Relaxed crystal structures

In2Te3 (Imm2), relaxed in r2SCAN+rVV10:
{"group": "Imm2", "cell": {"a": 13.181, "b": 4.377, "c": 6.246}, "sites": [["In", "4c", 0.34, 0, 0], ["Te", "2b", 0, 0.5, 0.2216], ["Te", "4c", 0.3502, 0.5, 0.2915]]}

AgInTe2 (Pmc21), relaxed in r2SCAN+rVV10:
{"group": "Pmc2_1", "cell": {"a": 4.497, "b": 7.912, "c": 7.511}, "sites": [["Ag", "2a", 0, 0.3253, 0], ["In", "2b", 0.5, 0.8401, -0.0137], ["Te", "2a", 0, 0.3429, 0.367], ["Te", "2b", 0.5, 0.8288, 0.3607]]}

InTe (P3m1), relaxed in r2SCAN+rVV10:
{"group": "P3m1", "cell": {"a": 4.539, "c": 7.776}, "sites": [["In", "1b", "1/3", "2/3", 0.16], ["In", "1c", "2/3", "1/3", 0.7149], ["Te", "1a", 0, 0, -0.0036], ["Te", "1b", "1/3", "2/3", 0.5178]]}

CdIn2Te3 (P3m1), relaxed in r2SCAN+rVV10:
{"group": "P3m1", "cell": {"a": 4.397, "c": 12.606}, "sites": [["Te", "1a", 0, 0, 0], ["In", "1b", "1/3", "2/3", 0.1095], ["Cd", "1b", "1/3", "2/3", 0.3258], ["Te", "1c", "2/3", "1/3", 0.4283], ["In", "1c", "2/3", "1/3", 0.6471], ["Te", "1b", "1/3", "2/3", 0.7489]]}

Cd3In2Te6 (Cm), relaxed in r2SCAN+rVV10:
{"group": "Cm", "cell": {"a": 7.735, "b": 13.432, "c": 7.811, "beta": 109.31}, "sites": [["Cd", "4b", 0, 0.3349, 0], ["Cd", "2a", 0.0035, 0.5, 0.5727], ["In", "4b", 0.0193, 0.1612, 0.5594], ["Te", "2a", 0.1216, 0, 0.3824], ["Te", "4b", 0.1291, 0.3323, 0.4071], ["Te", "2a", 0.1857, 0.5, 0.9389], ["Te", "4b", 0.1213, 0.1472, 0.9304]]}
